Relaxed surfaces of PbIn6Ge10Ni10 (Amm2)

Miller indices refer to the conventional cell with roughly a = 3.5 Å, b = 51.6 Å, c = 5.2 Å. A slab's termination, or an adsorbate's site, needn't be the most stable one. Unless it was free, the lattice is the bulk crystal's, which may come from another functional.

A (010) slab (10 Ge, 6 In, 10 Ni and 1 Pb atoms), relaxed in RPBE with the first 24 atoms held:
27
Lattice="3.5412 0 0 0 5.3225 0 0 0 39.216" pbc="T T F"
Pb 0 1.246 6.268
In 1.771 3.981 7.622
In 0 1.358 9.324
In 1.771 4.111 10.883
Ge 0 1.105 12.233
Ni 1.771 2.575 13.024
Ni 1.771 5.295 13.544
Ge 0 3.703 14.191
Ge 1.771 1.618 15.277
Ni 0 0.021 15.903
Ni 0 2.679 16.58
Ge 1.771 4.292 17.191
Ge 0 1.004 18.248
Ni 1.771 2.621 18.873
Ni 1.771 5.282 19.542
Ge 0 3.665 20.167
Ge 1.771 1.631 21.224
Ni 0 0.018 21.835
Ni 0 2.683 22.512
Ge 1.771 4.279 23.138
Ge 0 1.042 24.225
Ni 1.771 2.634 24.872
Ni 1.771 5.236 25.391
Ge 0 3.766 26.183
In 1.771 1.477 27.486
In 0 3.858 29.177
In 1.771 1.193 30.609

A (010) slab (10 Ge, 6 In, 10 Ni and 1 Pb atoms), relaxed in RPBE with the first 24 atoms held:
27
Lattice="3.5412 0 0 0 5.3225 0 0 0 39.216" pbc="T T F"
In 1.771 1.179 6.061
In 0 3.847 7.533
In 1.771 1.449 9.184
Ge 0 3.766 10.533
Ni 1.771 5.236 11.325
Ni 1.771 2.634 11.844
Ge 0 1.042 12.491
Ge 1.771 4.279 13.577
Ni 0 2.683 14.203
Ni 0 0.018 14.88
Ge 1.771 1.631 15.492
Ge 0 3.665 16.549
Ni 1.771 5.282 17.173
Ni 1.771 2.621 17.843
Ge 0 1.004 18.468
Ge 1.771 4.292 19.524
Ni 0 2.679 20.136
Ni 0 0.021 20.813
Ge 1.771 1.618 21.439
Ge 0 3.703 22.525
Ni 1.771 5.295 23.172
Ni 1.771 2.575 23.692
Ge 0 1.105 24.483
In 1.771 4.111 25.833
In 0 1.296 27.295
In 1.771 3.948 29.055
Pb 0 1.226 30.355

A (010) slab with C added as an adsorbate (1 C, 20 Ge, 12 In, 20 Ni and 2 Pb atoms), relaxed in RPBE with the first 48 atoms held:
55
Lattice="3.5412 5.3225 0 -3.5412 5.3225 0 0 0 39.216" pbc="T T F"
Pb 0 1.246 6.268
Pb 0 6.569 6.268
In -1.771 3.981 7.622
In 1.771 3.981 7.622
In 0 1.358 9.324
In 0 6.68 9.324
In -1.771 4.111 10.883
In 1.771 4.111 10.883
Ge 0 1.105 12.233
Ge 0 6.427 12.233
Ni -1.771 7.897 13.024
Ni 1.771 7.897 13.024
Ni -1.771 5.295 13.544
Ni 1.771 5.295 13.544
Ge 0 3.703 14.191
Ge 0 9.026 14.191
Ge -1.771 6.94 15.277
Ge 1.771 6.94 15.277
Ni 0 0.021 15.903
Ni 0 5.344 15.903
Ni 0 2.679 16.58
Ni 0 8.002 16.58
Ge -1.771 4.292 17.191
Ge 1.771 4.292 17.191
Ge 0 1.004 18.248
Ge 0 6.327 18.248
Ni -1.771 7.944 18.873
Ni 1.771 7.944 18.873
Ni -1.771 5.282 19.542
Ni 1.771 5.282 19.542
Ge 0 3.665 20.167
Ge 0 8.988 20.167
Ge -1.771 6.953 21.224
Ge 1.771 6.953 21.224
Ni 0 0.018 21.835
Ni 0 5.341 21.835
Ni 0 2.683 22.512
Ni 0 8.005 22.512
Ge -1.771 4.279 23.138
Ge 1.771 4.279 23.138
Ge 0 1.042 24.225
Ge 0 6.365 24.225
Ni -1.771 7.957 24.872
Ni 1.771 7.957 24.872
Ni -1.771 5.236 25.391
Ni 1.771 5.236 25.391
Ge 0 3.766 26.183
Ge 0 9.089 26.183
In -1.771 6.76 27.474
In 1.771 6.756 27.49
In 0.002 3.908 29.181
In -0.002 9.23 29.181
C -1.771 7.849 29.414
In 1.771 6.547 30.675
In -1.771 6.073 30.855

A (010) slab with C added as an adsorbate (1 C, 20 Ge, 12 In, 20 Ni and 2 Pb atoms), relaxed in RPBE with the first 48 atoms held:
55
Lattice="3.5412 5.3225 0 -3.5412 5.3225 0 0 0 39.216" pbc="T T F"
Pb 0 1.246 6.268
Pb 0 6.569 6.268
In -1.771 3.981 7.622
In 1.771 3.981 7.622
In 0 1.358 9.324
In 0 6.68 9.324
In -1.771 4.111 10.883
In 1.771 4.111 10.883
Ge 0 1.105 12.233
Ge 0 6.427 12.233
Ni -1.771 7.897 13.024
Ni 1.771 7.897 13.024
Ni -1.771 5.295 13.544
Ni 1.771 5.295 13.544
Ge 0 3.703 14.191
Ge 0 9.026 14.191
Ge -1.771 6.94 15.277
Ge 1.771 6.94 15.277
Ni 0 0.021 15.903
Ni 0 5.344 15.903
Ni 0 2.679 16.58
Ni 0 8.002 16.58
Ge -1.771 4.292 17.191
Ge 1.771 4.292 17.191
Ge 0 1.004 18.248
Ge 0 6.327 18.248
Ni -1.771 7.944 18.873
Ni 1.771 7.944 18.873
Ni -1.771 5.282 19.542
Ni 1.771 5.282 19.542
Ge 0 3.665 20.167
Ge 0 8.988 20.167
Ge -1.771 6.953 21.224
Ge 1.771 6.953 21.224
Ni 0 0.018 21.835
Ni 0 5.341 21.835
Ni 0 2.683 22.512
Ni 0 8.005 22.512
Ge -1.771 4.279 23.138
Ge 1.771 4.279 23.138
Ge 0 1.042 24.225
Ge 0 6.365 24.225
Ni -1.771 7.957 24.872
Ni 1.771 7.957 24.872
Ni -1.771 5.236 25.391
Ni 1.771 5.236 25.391
Ge 0 3.766 26.183
Ge 0 9.089 26.183
In -1.793 6.845 27.461
In 1.74 6.874 27.496
In -0.088 4.2 29.236
In -0.074 9.555 29.223
C -1.839 5.652 29.358
In 1.702 6.863 30.739
In -1.831 7.424 30.82

A (010) slab with CH3 added as an adsorbate (1 C, 20 Ge, 3 H, 12 In, 20 Ni and 2 Pb atoms), relaxed in RPBE with the first 48 atoms held:
58
Lattice="3.5412 5.3225 0 -3.5412 5.3225 0 0 0 39.216" pbc="T T F"
Pb 0 1.246 6.268
Pb 0 6.569 6.268
In -1.771 3.981 7.622
In 1.771 3.981 7.622
In 0 1.358 9.324
In 0 6.68 9.324
In -1.771 4.111 10.883
In 1.771 4.111 10.883
Ge 0 1.105 12.233
Ge 0 6.427 12.233
Ni -1.771 7.897 13.024
Ni 1.771 7.897 13.024
Ni -1.771 5.295 13.544
Ni 1.771 5.295 13.544
Ge 0 3.703 14.191
Ge 0 9.026 14.191
Ge -1.771 6.94 15.277
Ge 1.771 6.94 15.277
Ni 0 0.021 15.903
Ni 0 5.344 15.903
Ni 0 2.679 16.58
Ni 0 8.002 16.58
Ge -1.771 4.292 17.191
Ge 1.771 4.292 17.191
Ge 0 1.004 18.248
Ge 0 6.327 18.248
Ni -1.771 7.944 18.873
Ni 1.771 7.944 18.873
Ni -1.771 5.282 19.542
Ni 1.771 5.282 19.542
Ge 0 3.665 20.167
Ge 0 8.988 20.167
Ge -1.771 6.953 21.224
Ge 1.771 6.953 21.224
Ni 0 0.018 21.835
Ni 0 5.341 21.835
Ni 0 2.683 22.512
Ni 0 8.005 22.512
Ge -1.771 4.279 23.138
Ge 1.771 4.279 23.138
Ge 0 1.042 24.225
Ge 0 6.365 24.225
Ni -1.771 7.957 24.872
Ni 1.771 7.957 24.872
Ni -1.771 5.236 25.391
Ni 1.771 5.236 25.391
Ge 0 3.766 26.183
Ge 0 9.089 26.183
In -1.796 6.827 27.43
In 1.706 6.724 27.558
In 0.136 3.884 29.177
In 0.15 9.203 29.194
In -1.299 6.6 30.45
In 2.559 6.656 30.59
H 1.302 5.22 32.663
C 1.98 6.081 32.678
H 2.898 5.827 33.223
H 1.488 6.94 33.152

A (010) slab with CH3 added as an adsorbate (1 C, 20 Ge, 3 H, 12 In, 20 Ni and 2 Pb atoms), relaxed in RPBE with the first 48 atoms held:
58
Lattice="3.5412 5.3225 0 -3.5412 5.3225 0 0 0 39.216" pbc="T T F"
In -1.771 6.501 6.061
In 1.771 6.501 6.061
In 0 3.847 7.533
In 0 9.17 7.533
In -1.771 6.772 9.184
In 1.771 6.772 9.184
Ge 0 3.766 10.533
Ge 0 9.089 10.533
Ni -1.771 5.236 11.325
Ni 1.771 5.236 11.325
Ni -1.771 7.957 11.844
Ni 1.771 7.957 11.844
Ge 0 1.042 12.491
Ge 0 6.365 12.491
Ge -1.771 4.279 13.577
Ge 1.771 4.279 13.577
Ni 0 2.683 14.203
Ni 0 8.005 14.203
Ni 0 0.018 14.88
Ni 0 5.341 14.88
Ge -1.771 6.953 15.492
Ge 1.771 6.953 15.492
Ge 0 3.665 16.549
Ge 0 8.988 16.549
Ni -1.771 5.282 17.173
Ni 1.771 5.282 17.173
Ni -1.771 7.944 17.843
Ni 1.771 7.944 17.843
Ge 0 1.004 18.468
Ge 0 6.327 18.468
Ge -1.771 4.292 19.524
Ge 1.771 4.292 19.524
Ni 0 2.679 20.136
Ni 0 8.002 20.136
Ni 0 0.021 20.813
Ni 0 5.344 20.813
Ge -1.771 6.94 21.439
Ge 1.771 6.94 21.439
Ge 0 3.703 22.525
Ge 0 9.026 22.525
Ni -1.771 5.295 23.172
Ni 1.771 5.295 23.172
Ni -1.771 7.897 23.692
Ni 1.771 7.897 23.692
Ge 0 1.105 24.483
Ge 0 6.427 24.483
In -1.771 4.111 25.833
In 1.771 4.111 25.833
In -0.002 1.324 27.295
In -0.003 6.561 27.452
In -1.809 3.887 28.996
In 1.82 3.889 28.996
Pb 0.016 1.226 30.335
Pb 0.013 6.112 30.816
H -0.802 4.053 32.764
C -0.01 4.81 32.814
H 0.969 4.335 32.955
H -0.212 5.512 33.634

A (010) slab (20 Ge, 12 In, 20 Ni and 2 Pb atoms), relaxed in RPBE with the first 48 atoms held:
54
Lattice="3.5412 5.3225 0 -3.5412 5.3225 0 0 0 39.216" pbc="T T F"
Pb 0 1.246 6.268
Pb 0 6.569 6.268
In -1.771 3.981 7.622
In 1.771 3.981 7.622
In 0 1.358 9.324
In 0 6.68 9.324
In -1.771 4.111 10.883
In 1.771 4.111 10.883
Ge 0 1.105 12.233
Ge 0 6.427 12.233
Ni -1.771 7.897 13.024
Ni 1.771 7.897 13.024
Ni -1.771 5.295 13.544
Ni 1.771 5.295 13.544
Ge 0 3.703 14.191
Ge 0 9.026 14.191
Ge -1.771 6.94 15.277
Ge 1.771 6.94 15.277
Ni 0 0.021 15.903
Ni 0 5.344 15.903
Ni 0 2.679 16.58
Ni 0 8.002 16.58
Ge -1.771 4.292 17.191
Ge 1.771 4.292 17.191
Ge 0 1.004 18.248
Ge 0 6.327 18.248
Ni -1.771 7.944 18.873
Ni 1.771 7.944 18.873
Ni -1.771 5.282 19.542
Ni 1.771 5.282 19.542
Ge 0 3.665 20.167
Ge 0 8.988 20.167
Ge -1.771 6.953 21.224
Ge 1.771 6.953 21.224
Ni 0 0.018 21.835
Ni 0 5.341 21.835
Ni 0 2.683 22.512
Ni 0 8.005 22.512
Ge -1.771 4.279 23.138
Ge 1.771 4.279 23.138
Ge 0 1.042 24.225
Ge 0 6.365 24.225
Ni -1.771 7.957 24.872
Ni 1.771 7.957 24.872
Ni -1.771 5.236 25.391
Ni 1.771 5.236 25.391
Ge 0 3.766 26.183
Ge 0 9.089 26.183
In -1.77 6.795 27.491
In 1.787 6.797 27.489
In 0.007 3.847 29.182
In 0.012 9.18 29.179
In -1.749 6.509 30.608
In 1.781 6.505 30.605
